Relaxed point defects in AgZn2BO4 (I-42m)

Each is one defect in a periodic cell, named by the atoms that it adds and removes. Nearby atoms may have rearranged, and its site needn't be the most stable one. Unless it was free, the lattice is the bulk crystal's, which may come from another functional.

Zn in place of one O atom (Ag8B8O31Zn17, charge +4), loosely relaxed in r2SCAN:
64
Lattice="-9.5119 0 0 0 -9.5119 0 -4.756 -4.756 7.3407" pbc="T T T"
B -2.403 -7.194 0.03
Ag -4.792 -4.782 0.014
Ag -9.485 -9.455 0.135
Ag -4.669 -9.426 0.079
B -2.325 -2.391 0.101
O -7.922 -6.12 0.713
O -3.257 -6.314 0.83
O -6.265 -3.205 0.819
O -6.366 -7.928 0.94
O -8.009 -1.562 0.857
O -3.228 -1.556 0.927
O -1.567 -8.006 1.005
Zn -9.68 -6.697 0.958
O -1.518 -3.224 1.021
Zn -6.908 -9.662 1.562
Zn -4.758 -7.117 1.814
Zn -2.477 -4.764 1.812
Zn -7.05 -4.718 1.85
Zn -2.37 -9.588 1.897
Zn -9.45 -2.414 1.912
Zn -4.749 -2.427 1.882
O -3.942 -8.72 2.73
O -10.355 -5.647 2.69
O -5.624 -10.406 2.799
O -5.607 -5.65 2.831
O -8.619 -3.971 2.788
O -3.918 -3.927 2.833
O -10.205 -10.304 2.854
Zn -9.755 -7.286 3.42
Ag -7.19 -7.295 3.404
B -4.79 -9.527 3.645
B -9.485 -4.774 3.614
Ag -2.707 -7.143 3.704
B -4.784 -4.768 3.694
Ag -11.902 -2.404 3.707
Ag -7.129 -2.403 3.665
B -9.646 -9.82 4.013
O -8.666 -5.808 4.441
O -5.675 -8.639 4.472
O -10.314 -3.99 4.512
O -5.657 -3.932 4.539
O -3.935 -10.335 4.557
O -10.229 -8.672 4.592
O -3.936 -5.559 4.619
O -8.613 -10.427 4.665
Zn -4.756 -11.941 5.389
Zn -4.844 -7.09 5.481
Zn -7.082 -4.863 5.505
Zn -11.896 -4.725 5.487
Zn -9.465 -12.068 5.568
Zn -11.965 -9.571 5.617
Zn -7.038 -9.555 5.613
Zn -9.382 -7.004 6.017
O -12.644 -7.893 6.315
O -10.979 -11.111 6.373
O -7.895 -12.813 6.456
O -12.755 -12.723 6.462
O -7.882 -8.032 6.549
O -11.003 -6.168 6.531
O -6.166 -11.096 6.6
O -6.243 -6.282 6.576
Ag -4.738 -9.143 7.235
B -11.887 -11.866 7.276
B -11.87 -7.111 7.302

Zn in place of one O atom (Ag8B8O31Zn17, charge +3, atomic moments summing to 0.7 μB), loosely relaxed in r2SCAN:
64
Lattice="-9.5119 0 0 0 -9.5119 0 -4.756 -4.756 7.3407" pbc="T T T"
Ag -4.828 -4.786 0.026
B -7.119 -2.34 0.021
Ag -9.477 -9.477 0.107
Ag -4.678 -9.436 0.082
B -2.35 -2.376 0.115
O -7.907 -6.09 0.627
O -6.306 -7.911 0.836
O -3.248 -6.303 0.804
O -1.578 -8.026 0.939
O -6.274 -3.202 0.871
O -7.993 -1.525 0.923
O -3.24 -1.531 0.945
Zn -9.634 -6.759 0.981
O -1.537 -3.199 1.046
Zn -6.999 -9.54 1.671
Zn -4.734 -7.111 1.807
Zn -2.455 -4.783 1.832
Zn -2.378 -9.561 1.915
Zn -7.07 -4.751 1.852
Zn -9.455 -2.406 1.92
Zn -4.766 -2.397 1.902
O -10.362 -5.695 2.727
O -5.623 -10.356 2.813
O -3.925 -8.668 2.781
O -5.627 -5.673 2.835
O -8.638 -3.992 2.792
O -3.944 -3.947 2.797
O -10.239 -10.306 2.885
Zn -9.522 -7.413 3.303
Ag -7.077 -7.415 3.372
B -9.498 -4.813 3.636
B -4.764 -9.509 3.674
Ag -2.561 -7.122 3.701
B -4.79 -4.784 3.681
Ag -7.139 -2.384 3.655
Ag -2.401 -2.429 3.685
B -9.682 -9.801 4.038
O -3.907 -10.354 4.538
O -8.669 -5.777 4.487
O -10.341 -3.995 4.5
O -5.662 -3.939 4.522
O -10.278 -8.666 4.633
O -5.613 -8.649 4.559
O -3.935 -5.581 4.591
O -8.628 -10.403 4.666
Zn -4.766 -11.941 5.374
Zn -9.468 -12.07 5.537
Zn -4.814 -7.074 5.512
Zn -7.111 -4.87 5.478
Zn -11.9 -4.748 5.492
Zn -11.997 -9.531 5.634
Zn -7.065 -9.519 5.609
Zn -9.42 -7.029 5.938
O -10.979 -11.097 6.299
O -7.905 -12.797 6.417
O -12.756 -12.723 6.425
O -12.679 -7.885 6.403
O -6.172 -11.087 6.566
O -7.919 -8.024 6.584
O -6.263 -6.28 6.58
O -11.024 -6.182 6.554
B -11.865 -11.851 7.21
B -7.157 -11.946 7.334
Ag -4.799 -9.176 7.263

Zn in place of one Ag atom (Ag7B8O32Zn17, charge +1), loosely relaxed in r2SCAN:
64
Lattice="-9.5119 0 0 0 -9.5119 0 -4.756 -4.756 7.3407" pbc="T T T"
B -2.319 -2.319 0.05
B -7.196 -7.195 0.05
O -1.37 -8.14 0.729
O -8.14 -1.37 0.728
O -6.308 -8.01 0.898
O -3.134 -6.38 0.889
O -8.01 -6.309 0.898
O -1.503 -3.205 0.897
O -6.378 -3.134 0.889
O -3.206 -1.503 0.897
Zn -4.751 -7.148 1.806
Zn -7.147 -4.751 1.805
Zn -2.365 -4.764 1.805
Zn -4.763 -2.365 1.806
Zn -7.131 -9.529 1.876
Zn -2.378 -9.497 1.874
Zn -9.529 -7.132 1.876
Zn -9.497 -2.378 1.874
O -5.599 -5.599 2.741
O -3.912 -3.912 2.739
O -10.354 -10.354 2.81
O -5.602 -10.368 2.795
O -8.672 -8.673 2.807
O -3.908 -8.658 2.791
O -10.368 -5.602 2.795
O -8.658 -3.909 2.791
B -4.757 -4.756 3.632
Ag -7.153 -11.874 3.676
B -9.515 -9.514 3.704
B -4.756 -9.513 3.668
Ag -11.874 -7.151 3.676
Ag -7.12 -7.119 3.659
B -9.513 -4.756 3.668
Ag -2.396 -2.395 3.657
O -3.9 -10.357 4.542
O -5.61 -8.665 4.541
O -8.665 -5.609 4.542
O -3.912 -5.596 4.525
O -10.358 -3.9 4.54
O -5.597 -3.912 4.524
O -8.667 -10.355 4.593
O -10.356 -8.666 4.594
Zn -9.519 -11.903 5.53
Zn -4.741 -11.888 5.458
Zn -11.902 -9.519 5.531
Zn -7.12 -9.504 5.53
Zn -9.505 -7.12 5.529
Zn -4.77 -7.134 5.455
Zn -7.134 -4.77 5.456
Zn -11.887 -4.74 5.458
O -7.961 -12.766 6.437
O -11.134 -11.135 6.447
O -6.258 -11.063 6.438
O -12.765 -7.96 6.437
O -7.89 -7.888 6.447
O -11.063 -6.258 6.438
O -12.897 -12.898 6.605
O -6.128 -6.128 6.6
B -7.077 -11.95 7.284
Ag -9.512 -9.512 7.337
Ag -4.755 -9.513 7.339
B -11.949 -7.077 7.285
Ag -9.512 -4.755 7.34
Zn -4.758 -4.757 7.338

Zn in place of one B atom (Ag8B7O32Zn17, charge -1), loosely relaxed in r2SCAN:
64
Lattice="-9.5119 0 0 0 -9.5119 0 -4.756 -4.756 7.3407" pbc="T T T"
Ag -4.754 -9.511 0.002
B -2.346 -7.163 0.045
Ag -9.51 -4.752 0.002
B -7.17 -2.346 0.043
Ag -9.515 -9.51 0.087
O -6.207 -7.915 0.798
O -3.235 -6.273 0.848
O -7.921 -6.198 0.801
O -1.594 -3.305 0.802
O -6.279 -3.232 0.848
O -3.304 -1.593 0.805
O -1.545 -7.964 0.979
O -7.969 -1.543 0.977
Zn -7.037 -9.478 1.754
Zn -2.474 -9.542 1.762
Zn -4.743 -7.105 1.835
Zn -9.481 -7.031 1.758
Zn -2.402 -4.772 1.84
Zn -7.111 -4.738 1.837
Zn -9.546 -2.468 1.761
Zn -4.774 -2.399 1.841
O -10.562 -10.561 2.511
O -8.454 -8.452 2.506
O -5.591 -10.36 2.785
O -3.933 -8.661 2.779
O -10.365 -5.586 2.786
O -5.602 -5.598 2.798
O -8.664 -3.927 2.779
O -3.921 -3.919 2.792
Ag -2.408 -7.109 3.639
Ag -7.115 -2.404 3.638
Zn -9.508 -9.505 3.67
B -4.76 -9.513 3.67
Ag -7.12 -7.114 3.711
B -9.514 -4.756 3.67
B -4.762 -4.757 3.672
Ag -2.409 -2.406 3.691
O -3.918 -5.595 4.547
O -5.599 -3.912 4.549
O -3.927 -10.359 4.557
O -5.587 -8.664 4.56
O -8.662 -5.582 4.558
O -10.365 -3.925 4.553
O -8.456 -10.57 4.829
O -10.563 -8.451 4.828
Zn -4.737 -11.91 5.501
Zn -4.773 -7.111 5.501
Zn -7.112 -4.77 5.504
Zn -11.915 -4.736 5.498
Zn -9.483 -11.987 5.581
Zn -11.984 -9.482 5.579
Zn -7.039 -9.545 5.585
Zn -9.545 -7.033 5.583
O -11.056 -11.054 6.362
O -7.968 -7.966 6.361
O -7.916 -12.814 6.538
O -12.747 -12.746 6.492
O -6.201 -11.101 6.539
O -12.818 -7.918 6.534
O -6.276 -6.276 6.49
O -11.107 -6.203 6.537
B -11.864 -11.854 7.294
Ag -9.514 -9.51 7.253
B -7.168 -7.165 7.296

B in place of one O atom (Ag8B9O31Zn16, charge +1, atomic moments summing to 1.5 μB), loosely relaxed in r2SCAN:
64
Lattice="-9.5119 0 0 0 -9.5119 0 -4.756 -4.756 7.3407" pbc="T T T"
Ag -9.441 -9.438 0.023
Ag -4.772 -4.774 0.051
B -2.334 -2.335 0.057
O -6.226 -7.953 0.769
O -3.265 -6.284 0.828
O -7.953 -6.225 0.769
O -6.283 -3.266 0.823
O -7.971 -1.598 0.844
O -1.594 -7.967 0.85
O -1.515 -3.19 0.965
O -3.188 -1.513 0.962
Zn -7.029 -9.536 1.703
Zn -9.531 -7.026 1.711
Zn -2.48 -9.408 1.759
Zn -2.429 -4.773 1.833
Zn -9.41 -2.484 1.756
Zn -4.772 -2.429 1.831
Zn -4.795 -7.091 1.863
Zn -7.09 -4.794 1.862
B -8.963 -8.965 2.347
O -5.56 -10.36 2.724
O -10.359 -5.559 2.729
O -9.951 -9.95 2.799
O -3.907 -8.608 2.814
O -3.966 -3.966 2.769
O -8.607 -3.906 2.814
O -5.703 -5.702 2.913
Ag -7.552 -7.554 3.453
B -4.762 -9.5 3.632
B -9.498 -4.76 3.635
Ag -2.345 -2.345 3.591
Ag -7.138 -11.799 3.678
Ag -11.801 -7.138 3.68
B -4.803 -4.801 3.684
B -9.567 -9.567 4.156
O -3.905 -10.382 4.476
O -5.637 -8.656 4.501
O -8.655 -5.635 4.504
O -3.909 -5.621 4.536
O -10.382 -3.903 4.478
O -5.623 -3.907 4.536
O -8.684 -10.391 4.806
O -10.389 -8.683 4.806
Zn -4.81 -7.116 5.444
Zn -7.115 -4.807 5.447
Zn -4.773 -11.907 5.458
Zn -11.907 -4.772 5.457
Zn -9.549 -12.029 5.602
Zn -12.029 -9.551 5.599
Zn -7.067 -9.457 5.608
Zn -9.456 -7.067 5.608
O -7.976 -12.786 6.433
O -12.713 -12.712 6.366
O -6.288 -11.059 6.442
O -11.037 -11.038 6.379
O -12.786 -7.977 6.427
O -11.06 -6.288 6.439
O -7.934 -7.935 6.524
O -6.239 -6.24 6.538
B -11.873 -11.872 7.256
B -7.174 -11.898 7.302
Ag -4.807 -9.494 7.326
B -11.899 -7.175 7.297
Ag -9.495 -4.808 7.326

B in place of one O atom (Ag8B9O31Zn16, charge +3), loosely relaxed in r2SCAN:
64
Lattice="-9.5119 0 0 0 -9.5119 0 -4.756 -4.756 7.3407" pbc="T T T"
Ag -9.46 -9.459 0.028
Ag -4.784 -4.781 0.097
B -2.342 -2.337 0.087
O -6.21 -7.922 0.775
O -3.222 -6.3 0.849
O -7.93 -6.207 0.774
O -6.304 -3.219 0.847
O -1.508 -7.975 0.906
O -7.981 -1.504 0.904
O -1.524 -3.198 0.989
O -3.205 -1.52 0.988
Zn -6.864 -9.543 1.609
Zn -9.549 -6.858 1.613
Zn -2.624 -9.358 1.674
Zn -9.36 -2.619 1.672
Zn -4.78 -7.049 1.877
Zn -7.054 -4.779 1.875
Zn -2.439 -4.766 1.865
Zn -4.773 -2.435 1.867
B -9.019 -9.013 2.165
O -5.578 -10.369 2.769
O -9.833 -9.828 2.806
O -3.947 -8.583 2.828
O -10.375 -5.572 2.771
O -8.587 -3.943 2.827
O -3.952 -3.948 2.809
O -5.691 -5.686 2.933
Ag -7.572 -7.564 3.314
Ag -11.854 -11.851 3.651
Ag -7.139 -11.837 3.706
B -4.796 -9.476 3.653
Ag -11.842 -7.132 3.708
B -9.48 -4.789 3.653
B -4.795 -4.79 3.713
B -9.616 -9.612 4.259
O -3.928 -10.321 4.522
O -5.729 -8.613 4.461
O -8.618 -5.724 4.461
O -10.325 -3.923 4.524
O -3.917 -5.612 4.575
O -5.618 -3.911 4.573
O -8.668 -10.376 4.815
O -10.379 -8.663 4.815
Zn -4.754 -11.895 5.426
Zn -4.85 -7.107 5.425
Zn -11.9 -4.751 5.428
Zn -7.113 -4.842 5.424
Zn -9.51 -12.049 5.656
Zn -12.054 -9.508 5.653
Zn -7.054 -9.452 5.677
Zn -9.458 -7.048 5.675
O -11.046 -11.042 6.346
O -12.739 -12.734 6.427
O -7.918 -12.805 6.474
O -6.248 -11.063 6.474
O -12.809 -7.913 6.473
O -11.067 -6.244 6.473
O -7.948 -7.942 6.561
O -6.243 -6.236 6.575
B -11.869 -11.863 7.25
B -7.13 -11.891 7.321
Ag -4.804 -9.464 7.278
B -11.895 -7.124 7.321
Ag -9.472 -4.799 7.28

B in place of one O atom (Ag8B9O31Zn16, charge -1), loosely relaxed in r2SCAN:
64
Lattice="-9.5119 0 0 0 -9.5119 0 -4.756 -4.756 7.3407" pbc="T T T"
Ag -0.058 -4.768 0.001
Ag -4.77 -0.053 0.001
Ag -9.418 -9.413 0.338
O -6.193 -7.936 0.781
O -3.244 -6.271 0.835
O -7.94 -6.187 0.782
O -6.275 -3.241 0.836
O -1.576 -7.97 0.861
O -1.521 -3.203 0.855
O -7.977 -1.575 0.863
O -3.205 -1.515 0.854
Zn -4.738 -7.124 1.829
Zn -7.131 -4.732 1.833
Zn -2.409 -4.727 1.781
Zn -4.728 -2.406 1.781
Zn -7.049 -9.515 1.909
Zn -2.373 -9.509 1.855
Zn -9.518 -7.045 1.909
Zn -9.518 -2.371 1.858
O -5.491 -10.385 2.749
B -8.679 -8.677 2.754
O -3.869 -8.632 2.829
O -5.616 -5.611 2.809
O -10.389 -5.488 2.751
O -8.638 -3.864 2.831
O -3.923 -3.921 2.769
O -10.444 -10.437 2.916
Ag -7.202 -7.196 3.403
Ag -7.14 -11.776 3.68
B -4.732 -9.506 3.669
Ag -11.785 -7.132 3.681
B -4.766 -4.76 3.67
B -9.512 -4.728 3.671
Ag -2.441 -2.438 3.705
B -9.592 -9.583 3.822
O -5.632 -8.639 4.501
O -8.643 -5.628 4.502
O -3.902 -5.604 4.528
O -5.611 -3.896 4.525
O -3.949 -10.349 4.586
O -10.356 -3.947 4.589
O -8.75 -10.43 4.719
O -10.438 -8.742 4.717
Zn -7.157 -9.505 5.446
Zn -9.51 -7.149 5.449
Zn -4.766 -11.912 5.523
Zn -4.781 -7.116 5.48
Zn -11.919 -4.763 5.528
Zn -7.121 -4.777 5.481
Zn -9.541 -11.972 5.575
Zn -11.977 -9.538 5.578
O -6.315 -11.054 6.424
O -11.051 -11.047 6.398
O -7.933 -7.928 6.406
O -11.06 -6.311 6.427
O -7.979 -12.786 6.454
O -12.744 -12.738 6.458
O -12.79 -7.975 6.454
O -6.221 -6.216 6.496
B -11.866 -11.86 7.298
B -7.159 -11.902 7.305
Ag -9.507 -9.503 7.285
B -11.908 -7.156 7.307
B -7.097 -7.093 7.307

B in place of one O atom (Ag8B9O31Zn16, charge -3), loosely relaxed in r2SCAN:
64
Lattice="-9.5119 0 0 0 -9.5119 0 -4.756 -4.756 7.3407" pbc="T T T"
B -2.352 -2.354 0.002
Ag -9.452 -9.455 0.203
O -6.227 -7.996 0.766
O -3.236 -6.287 0.845
O -7.995 -6.228 0.77
O -6.289 -3.239 0.849
O -1.526 -7.929 0.877
O -1.486 -3.176 0.89
O -7.933 -1.531 0.885
O -3.175 -1.489 0.888
Zn -2.338 -9.468 1.834
Zn -4.727 -7.193 1.776
Zn -7.196 -4.729 1.784
Zn -2.377 -4.744 1.758
Zn -4.745 -2.378 1.757
Zn -9.473 -2.336 1.846
Zn -7.168 -9.412 1.964
Zn -9.414 -7.17 1.963
O -5.502 -10.366 2.748
O -5.57 -5.571 2.69
O -3.914 -3.914 2.718
O -10.4 -10.394 2.819
O -3.844 -8.646 2.829
O -10.368 -5.504 2.752
O -8.65 -3.847 2.834
B -8.523 -8.524 3.18
Ag -7.002 -7.003 3.446
B -4.747 -4.747 3.604
Ag -2.399 -2.399 3.604
Ag -7.144 -11.728 3.711
B -4.677 -9.556 3.682
Ag -11.728 -7.146 3.718
B -9.559 -4.681 3.688
B -9.641 -9.638 3.856
O -3.869 -10.481 4.506
O -3.914 -5.615 4.472
O -10.484 -3.872 4.508
O -5.617 -3.914 4.471
O -5.431 -8.754 4.646
O -8.871 -10.589 4.726
O -10.591 -8.873 4.73
O -8.756 -5.435 4.653
Zn -7.324 -9.238 5.007
Zn -9.232 -7.332 4.999
Zn -4.801 -11.923 5.516
Zn -4.778 -7.112 5.47
Zn -11.926 -4.8 5.52
Zn -7.113 -4.779 5.47
Zn -9.581 -12.077 5.666
Zn -12.08 -9.581 5.672
O -12.757 -12.755 6.425
O -6.369 -11.1 6.355
O -11.109 -6.366 6.364
O -7.994 -12.855 6.543
O -11.064 -11.064 6.461
O -12.858 -7.995 6.546
O -7.957 -7.959 6.515
O -6.24 -6.24 6.486
Ag -9.503 -9.501 7.232
B -11.895 -11.895 7.3
B -7.147 -11.909 7.304
Ag -4.944 -9.597 7.265
B -11.913 -7.148 7.311
Ag -9.595 -4.946 7.262

B in place of one O atom (Ag8B9O31Zn16, charge +2, atomic moments summing to 0.7 μB), loosely relaxed in r2SCAN:
64
Lattice="-9.5119 0 0 0 -9.5119 0 -4.756 -4.756 7.3407" pbc="T T T"
B -7.134 -2.356 0.01
Ag -4.737 -0.027 0.004
Ag -9.44 -9.457 0.079
Ag -4.796 -4.757 0.082
B -2.337 -2.332 0.065
O -1.584 -7.984 0.799
O -6.231 -7.949 0.8
O -3.263 -6.3 0.785
O -7.94 -6.194 0.758
O -6.29 -3.206 0.876
O -7.967 -1.504 0.922
O -1.523 -3.195 0.973
O -3.187 -1.506 0.966
Zn -9.561 -6.968 1.606
Zn -2.521 -9.38 1.732
Zn -9.356 -2.606 1.66
Zn -6.965 -9.509 1.817
Zn -2.434 -4.8 1.826
Zn -4.777 -7.082 1.861
Zn -7.059 -4.787 1.867
Zn -4.74 -2.424 1.869
B -8.984 -8.9 2.289
O -10.357 -5.582 2.716
O -5.522 -10.367 2.783
O -9.928 -9.764 2.821
O -3.896 -8.589 2.84
O -3.941 -3.974 2.779
O -8.59 -3.939 2.815
O -5.683 -5.701 2.919
Ag -7.534 -7.47 3.393
B -9.494 -4.789 3.622
Ag -11.838 -2.343 3.616
Ag -7.148 -11.809 3.695
B -4.729 -9.491 3.675
Ag -11.802 -7.122 3.695
B -4.785 -4.8 3.695
B -9.657 -9.601 4.243
O -3.85 -10.354 4.52
O -5.622 -8.652 4.525
O -8.64 -5.695 4.472
O -10.363 -3.935 4.477
O -5.615 -3.911 4.536
O -3.904 -5.616 4.562
O -8.708 -10.378 4.799
O -10.399 -8.663 4.867
Zn -4.751 -11.91 5.428
Zn -4.806 -7.107 5.444
Zn -7.107 -4.827 5.425
Zn -11.904 -4.753 5.458
Zn -9.554 -12.05 5.602
Zn -7.072 -9.441 5.6
Zn -12.047 -9.516 5.724
Zn -9.472 -7.033 5.672
O -7.975 -12.803 6.393
O -12.735 -12.73 6.421
O -11.031 -11.059 6.376
O -6.296 -11.069 6.392
O -12.816 -7.927 6.53
O -7.94 -7.93 6.528
O -11.071 -6.25 6.476
O -6.235 -6.238 6.551
B -11.867 -11.874 7.27
B -7.175 -11.91 7.253
Ag -4.855 -9.52 7.282

B in place of one O atom (Ag8B9O31Zn16, charge -2, atomic moments summing to 0.7 μB), loosely relaxed in r2SCAN:
64
Lattice="-9.5119 0 0 0 -9.5119 0 -4.756 -4.756 7.3407" pbc="T T T"
Ag -9.387 -9.389 0.353
O -6.192 -7.951 0.747
O -7.951 -6.193 0.747
O -1.6 -7.942 0.849
O -3.273 -6.264 0.829
O -6.263 -3.276 0.828
O -1.515 -3.204 0.846
O -3.206 -1.517 0.844
O -7.942 -1.603 0.85
Zn -2.334 -9.507 1.827
Zn -4.753 -7.148 1.829
Zn -7.149 -4.753 1.83
Zn -2.406 -4.73 1.766
Zn -4.73 -2.41 1.767
Zn -9.508 -2.33 1.832
Zn -7.05 -9.492 1.922
Zn -9.492 -7.052 1.923
O -5.477 -10.394 2.749
O -3.952 -3.955 2.737
B -8.663 -8.666 2.795
O -3.852 -8.651 2.819
O -5.634 -5.634 2.817
O -10.392 -5.479 2.751
O -8.652 -3.852 2.821
O -10.488 -10.484 2.929
Ag -7.198 -7.198 3.435
Ag -7.143 -11.769 3.653
B -4.701 -9.53 3.675
Ag -11.773 -7.139 3.654
B -4.777 -4.776 3.662
B -9.529 -4.703 3.678
Ag -2.479 -2.482 3.673
B -9.618 -9.611 3.797
O -3.907 -5.615 4.52
O -5.618 -3.905 4.517
O -3.918 -10.404 4.563
O -5.545 -8.681 4.553
O -8.68 -5.548 4.555
O -10.403 -3.922 4.566
O -8.773 -10.459 4.701
O -10.465 -8.768 4.699
Zn -7.177 -9.471 5.342
Zn -9.473 -7.177 5.347
Zn -4.79 -11.921 5.532
Zn -4.773 -7.122 5.492
Zn -11.921 -4.791 5.535
Zn -7.121 -4.773 5.491
Zn -9.553 -11.989 5.569
Zn -11.99 -9.554 5.573
O -12.737 -12.737 6.422
O -11.048 -11.049 6.393
O -6.352 -11.045 6.397
O -7.936 -7.936 6.406
O -11.046 -6.351 6.4
O -7.999 -12.786 6.453
O -12.787 -7.999 6.453
O -6.223 -6.223 6.49
B -11.867 -11.866 7.275
B -7.185 -11.894 7.299
Ag -9.503 -9.504 7.257
Ag -4.838 -9.542 7.324
B -11.896 -7.187 7.3
B -7.101 -7.102 7.3
Ag -9.542 -4.837 7.324

B in place of one Zn atom (Ag8B9O32Zn15, charge +1), loosely relaxed in r2SCAN:
64
Lattice="-9.5119 0 0 0 -9.5119 0 -4.756 -4.756 7.3407" pbc="T T T"
B -2.386 -2.402 0.048
Ag -9.531 -4.838 0.112
B -7.146 -2.377 0.067
O -7.856 -6.184 0.737
O -6.251 -7.961 0.831
O -3.301 -6.285 0.805
O -1.497 -7.934 0.932
O -1.551 -3.262 0.941
O -6.284 -3.212 0.936
O -3.263 -1.566 0.894
O -7.992 -1.517 0.971
Zn -6.97 -9.542 1.676
Zn -2.464 -9.567 1.838
Zn -7.085 -4.811 1.834
Zn -2.374 -4.846 1.836
Zn -4.767 -7.107 1.869
Zn -9.551 -2.368 1.864
Zn -4.741 -2.423 1.898
B -10.183 -7.383 1.978
O -10.404 -6.117 2.425
O -9.253 -8.291 2.576
O -10.472 -10.353 2.823
O -5.582 -10.352 2.797
O -3.896 -8.638 2.787
O -8.666 -3.967 2.795
O -3.873 -3.974 2.819
O -5.619 -5.643 2.882
Ag -7.328 -7.33 3.357
B -9.706 -9.4 3.625
Ag -7.136 -11.855 3.664
Ag -2.437 -11.916 3.725
B -4.768 -9.471 3.668
B -4.764 -4.77 3.715
Ag -2.499 -7.088 3.852
B -9.25 -4.612 3.882
O -8.618 -10.141 4.307
O -5.651 -8.567 4.461
O -10.296 -3.96 4.529
O -5.616 -3.862 4.538
O -3.95 -10.295 4.585
O -10.466 -8.643 4.621
O -8.571 -5.623 4.562
O -3.941 -5.578 4.653
Zn -9.397 -11.766 5.412
Zn -4.76 -11.852 5.525
Zn -7.125 -9.434 5.466
Zn -9.523 -7.116 5.549
Zn -11.864 -4.748 5.54
Zn -11.966 -9.512 5.622
Zn -4.789 -7.167 5.563
Zn -7.018 -4.795 5.565
O -10.951 -11.079 6.325
O -12.71 -12.708 6.419
O -7.944 -12.739 6.43
O -6.334 -10.998 6.432
O -7.978 -7.973 6.474
O -11.042 -6.259 6.538
O -12.768 -7.955 6.553
O -6.25 -6.289 6.569
Ag -14.198 -14.215 7.34
Ag -9.441 -14.238 7.317
B -11.85 -11.843 7.277
B -7.184 -11.816 7.29
Ag -9.564 -9.476 7.315
